Relaxed structures: K(110) on Al-ended Ti2AlC(0001) (211 MAX structure)

The metal film is strained to fit the substrate, and the learned potential PET-MAD placed it. DFT then relaxed the substrate's upper half and the film's two nearest planes, with the rest of the film rigid.

The strained film alone (24 K atoms), relaxed in r2SCAN+rVV10:
24
Lattice="4.5741 7.9226 0 -13.7224 2.6409 0 0 0 36.754" pbc="T T F"
K -4.274 4.159 20.041
K -8.827 5.139 19.992
K 2.719 7.287 20.046
K -1.854 8.049 19.989
K 0.419 3.344 20.08
K -6.459 9.069 20.074
K -3.107 1.752 23.839
K -7.681 2.643 23.805
K -5.399 6.607 23.846
K -9.974 7.477 23.84
K -12.254 3.519 23.856
K -0.835 5.72 23.853
K 0.344 3.325 27.567
K -4.23 4.205 27.567
K -8.804 5.086 27.567
K 2.631 7.286 27.567
K -1.943 8.167 27.567
K -6.517 9.047 27.567
K -3.087 1.784 31.316
K -7.661 2.665 31.316
K -12.235 3.545 31.316
K -0.8 5.746 31.316
K -5.374 6.626 31.316
K -9.948 7.506 31.316

The substrate's slab alone (30 Al, 30 C and 60 Ti atoms), relaxed in r2SCAN+rVV10:
120
Lattice="4.5741 7.9226 0 -13.7224 2.6409 0 0 0 36.754" pbc="T T F"
Ti -9.149 1.761 5.5
Ti -6.099 1.761 5.5
Ti -3.05 1.761 5.5
Ti 0 1.761 5.5
Ti -10.674 4.401 5.5
Ti -7.624 4.401 5.5
Ti -4.575 4.401 5.5
Ti -1.525 4.401 5.5
Ti 1.524 4.401 5.5
Ti -9.149 7.042 5.5
Ti -6.099 7.042 5.5
Ti -3.05 7.042 5.5
Ti 0 7.042 5.5
Ti 3.049 7.042 5.5
Ti -7.624 9.683 5.5
C -0.001 0 6.618
C -10.674 2.641 6.618
C -7.624 2.641 6.618
C -4.575 2.641 6.618
C -1.525 2.641 6.618
C 1.524 2.641 6.618
C -9.149 5.281 6.618
C -6.099 5.281 6.618
C -3.05 5.281 6.618
C -0.001 5.281 6.618
C 3.049 5.281 6.618
C -7.624 7.922 6.618
C -4.575 7.922 6.618
C -1.525 7.922 6.618
C 1.524 7.922 6.618
Ti -4.575 0.88 7.792
Ti -1.525 0.88 7.792
Ti -12.198 3.52 7.792
Ti -9.149 3.52 7.792
Ti -6.099 3.52 7.792
Ti -3.05 3.52 7.792
Ti -0.001 3.52 7.792
Ti -10.674 6.161 7.792
Ti -7.624 6.161 7.792
Ti -4.575 6.161 7.792
Ti -1.525 6.161 7.792
Ti 1.524 6.161 7.792
Ti -9.149 8.802 7.792
Ti -6.099 8.802 7.792
Ti -3.05 8.802 7.792
Al -9.148 1.761 10.059
Al -6.099 1.761 10.059
Al -3.049 1.761 10.059
Al 0 1.761 10.059
Al -10.673 4.401 10.059
Al -7.623 4.401 10.059
Al -4.574 4.401 10.059
Al -1.525 4.401 10.059
Al 1.525 4.401 10.059
Al -9.148 7.042 10.059
Al -6.099 7.042 10.059
Al -3.049 7.042 10.059
Al 0 7.042 10.059
Al 3.049 7.042 10.059
Al -7.624 9.683 10.059
Ti -4.574 0.88 12.334
Ti -1.525 0.88 12.334
Ti -12.198 3.521 12.334
Ti -9.148 3.521 12.334
Ti -6.099 3.521 12.334
Ti -3.049 3.521 12.334
Ti 0 3.521 12.334
Ti -10.673 6.162 12.334
Ti -7.623 6.162 12.334
Ti -4.574 6.162 12.334
Ti -1.525 6.162 12.334
Ti 1.525 6.162 12.334
Ti -9.148 8.803 12.334
Ti -6.099 8.803 12.334
Ti -3.049 8.803 12.334
C 0 0 13.472
C -10.673 2.641 13.472
C -7.624 2.641 13.472
C -4.574 2.641 13.472
C -1.525 2.641 13.472
C 1.524 2.641 13.472
C -9.149 5.282 13.472
C -6.099 5.282 13.472
C -3.05 5.282 13.472
C 0 5.282 13.472
C 3.049 5.282 13.472
C -7.624 7.923 13.472
C -4.574 7.923 13.472
C -1.525 7.923 13.472
C 1.524 7.923 13.472
Ti -9.149 1.761 14.634
Ti -6.099 1.761 14.634
Ti -3.05 1.761 14.634
Ti -0.001 1.761 14.634
Ti -10.674 4.402 14.634
Ti -7.624 4.402 14.634
Ti -4.575 4.402 14.634
Ti -1.525 4.402 14.634
Ti 1.524 4.402 14.634
Ti -9.149 7.043 14.634
Ti -6.099 7.043 14.634
Ti -3.05 7.043 14.634
Ti -0.001 7.043 14.634
Ti 3.049 7.043 14.634
Ti -7.624 9.683 14.634
Al -4.574 0.881 16.864
Al -1.525 0.881 16.864
Al -12.198 3.521 16.864
Al -9.149 3.521 16.864
Al -6.099 3.521 16.864
Al -3.05 3.521 16.864
Al 0 3.521 16.864
Al -10.673 6.162 16.864
Al -7.624 6.162 16.864
Al -4.575 6.162 16.864
Al -1.525 6.162 16.864
Al 1.524 6.162 16.864
Al -9.149 8.803 16.864
Al -6.099 8.803 16.864
Al -3.05 8.803 16.864

The strained film alone (24 K atoms), relaxed in r2SCAN+rVV10:
24
Lattice="4.5741 7.9226 0 -13.7224 2.6409 0 0 0 36.754" pbc="T T F"
K 0.355 3.338 19.129
K -4.219 4.218 19.129
K -8.793 5.099 19.129
K 2.642 7.299 19.129
K -1.932 8.18 19.129
K -6.506 9.06 19.129
K -3.076 1.798 22.878
K -7.65 2.678 22.878
K -12.224 3.558 22.878
K -0.789 5.759 22.878
K -5.363 6.639 22.878
K -9.937 7.519 22.878
K 0.355 3.338 26.627
K -4.219 4.218 26.627
K -8.793 5.099 26.627
K 2.642 7.299 26.627
K -1.932 8.18 26.627
K -6.506 9.06 26.627
K -3.076 1.798 30.375
K -7.65 2.678 30.375
K -12.224 3.558 30.375
K -0.789 5.759 30.375
K -5.363 6.639 30.375
K -9.937 7.519 30.375
